Relaxed surfaces of YTeO3F (P21/m)

Miller indices refer to the conventional cell with roughly a = 4.4 Å, b = 7.2 Å, c = 6.8 Å, beta = 95.8°. A slab's termination, or an adsorbate's site, needn't be the most stable one. Unless it was free, the lattice is the bulk crystal's, which may come from another functional.

A (100) slab (6 F, 18 O, 6 Te and 6 Y atoms), relaxed in r2SCAN+rVV10:
36
Lattice="6.7476 0 0 0 7.0599 0 0 0 28.0881" pbc="T T F"
F 1.567 1.765 7.719
Te 4.375 1.765 8.596
O 5.624 0.447 9.153
O 5.624 3.083 9.153
O 3.7 5.295 9.433
Y 5.924 5.295 9.643
Y 0.902 1.765 9.668
O 3.214 1.765 10.026
O 1.156 4.018 9.997
O 1.156 6.572 9.997
Te 2.347 5.295 10.687
F 5.681 5.295 11.748
F 0.723 1.765 11.938
Te 4.117 1.765 13.05
O 5.279 0.478 13.776
O 5.279 3.052 13.776
O 3.387 5.295 13.779
Y 5.63 5.295 13.98
Y 0.531 1.765 14.108
O 2.774 1.765 14.309
O 0.882 4.008 14.312
O 0.882 6.582 14.312
Te 2.044 5.295 15.038
F 5.438 5.295 16.151
F 0.479 1.765 16.34
Te 3.814 1.765 17.401
O 5.004 0.488 18.091
O 5.004 3.042 18.091
O 2.946 5.295 18.062
Y 0.237 1.765 18.445
Y 5.259 5.295 18.421
O 2.461 1.765 18.655
O 0.537 3.977 18.936
O 0.537 6.613 18.936
Te 1.786 5.295 19.492
F 4.594 5.295 20.369

A (100) slab (6 F, 18 O, 6 Te and 6 Y atoms), relaxed in r2SCAN+rVV10:
36
Lattice="6.7476 0 0 0 7.0599 0 0 0 28.803" pbc="T T F"
F 6.423 5.295 7.688
Te 4.53 1.765 8.937
O 3.765 5.295 9.546
O 5.69 0.506 9.702
O 5.69 3.024 9.702
Y 6.066 5.295 9.674
O 3.108 1.765 10.11
Y 0.868 1.765 10.347
O 1.288 3.982 10.307
O 1.288 6.608 10.307
Te 2.511 5.295 10.888
F 5.735 5.295 11.97
F 0.759 1.765 12.455
Te 4.083 1.765 13.477
O 3.391 5.295 14.039
Y 5.665 5.295 14.119
O 5.267 0.479 14.161
O 5.267 3.051 14.161
O 0.894 4.009 14.642
O 0.894 6.58 14.642
Y 0.496 1.765 14.684
O 2.77 1.765 14.764
Te 2.078 5.295 15.326
F 5.402 5.295 16.349
F 0.426 1.765 16.833
Te 3.65 1.765 17.915
O 4.873 0.452 18.496
O 4.873 3.078 18.496
Y 5.293 5.295 18.456
O 3.053 5.295 18.693
Y 0.095 1.765 19.129
O 0.471 4.036 19.102
O 0.471 6.554 19.102
O 2.396 1.765 19.257
Te 1.631 5.295 19.866
F 6.485 1.765 21.115

A (110) slab (6 F, 18 O, 6 Te and 6 Y atoms), relaxed in r2SCAN+rVV10:
36
Lattice="6.7476 0 0 0.2934 8.3092 0 0 0 25.5849" pbc="T T F"
O 0.993 0.007 7.336
O 3.875 0.749 7.883
Y 6.034 1.068 8.267
F 1.972 5.132 8.616
Te 2.3 0.109 8.679
O 5.931 3.176 8.705
O 1.436 1.699 9.236
Te 4.748 4.568 9.234
F 6.298 8.121 9.979
Y 1.333 3.813 10.106
O 3.618 3.603 10.313
O 6.067 5.048 10.478
O 4.048 6.928 11.443
O 1.588 5.477 11.681
Y 6.325 6.834 11.819
F 1.097 2.584 11.961
O 1.554 7.907 12.564
Te 2.783 6.476 12.717
Te 4.258 1.833 12.868
O 5.487 0.402 13.021
F 5.944 5.725 13.624
Y 0.716 1.476 13.766
O 5.453 2.832 13.904
O 2.993 1.381 14.142
O 0.974 3.261 15.107
O 3.423 4.706 15.272
Y 5.708 4.496 15.478
F 0.743 0.188 15.606
O 5.605 6.61 16.348
Te 2.293 3.741 16.35
O 1.11 5.133 16.88
Te 4.741 8.2 16.906
F 5.069 3.177 16.969
Y 1.007 7.241 17.318
O 3.166 7.56 17.702
O 6.048 8.302 18.249

A (100) slab (10 F, 30 O, 10 Te and 10 Y atoms), relaxed in r2SCAN+rVV10 with the first 24 atoms held:
60
Lattice="6.7476 0 0 0 7.0599 0 0 0 36.8518" pbc="T T F"
Y 0.506 1.765 14.229
O 0.897 4.009 14.267
O 0.897 6.581 14.267
O 2.767 1.765 14.397
Te 2.07 5.295 14.972
F 5.456 5.295 16.056
F 0.411 1.765 16.414
Te 3.797 1.765 17.498
O 3.1 5.295 18.073
O 4.97 0.479 18.203
O 4.97 3.051 18.203
Y 5.361 5.295 18.241
Y 0.213 1.765 18.611
O 0.604 4.009 18.649
O 0.604 6.581 18.649
O 2.474 1.765 18.779
Te 1.777 5.295 19.354
F 5.163 5.295 20.438
F 0.118 1.765 20.796
Te 3.504 1.765 21.88
O 2.807 5.295 22.455
O 4.677 0.479 22.585
O 4.677 3.051 22.585
Y 5.068 5.295 22.623
F 1.548 1.765 7.787
Te 4.347 1.765 8.638
O 5.605 0.451 9.182
O 5.605 3.079 9.182
O 3.694 5.295 9.38
Y 5.925 5.295 9.592
Y 0.88 1.765 9.738
O 1.154 4.02 9.984
O 1.154 6.57 9.984
O 3.204 1.765 10.084
Te 2.358 5.295 10.654
F 5.661 5.295 11.691
F 0.698 1.765 12.017
Te 4.093 1.765 13.12
O 3.399 5.295 13.7
O 5.262 0.476 13.836
O 5.262 3.054 13.836
Y 5.655 5.295 13.89
Y 6.667 1.765 22.962
O 0.312 4.006 23.016
O 0.312 6.584 23.016
O 2.175 1.765 23.152
Te 1.481 5.295 23.732
F 4.877 5.295 24.835
F 6.661 1.765 25.161
Te 3.216 1.765 26.198
O 2.37 5.295 26.768
O 4.42 0.49 26.868
O 4.42 3.04 26.868
Y 4.694 5.295 27.114
Y 6.397 1.765 27.26
O 1.88 1.765 27.472
O 6.716 3.981 27.67
O 6.716 6.609 27.67
Te 1.227 5.295 28.214
F 4.026 5.295 29.064
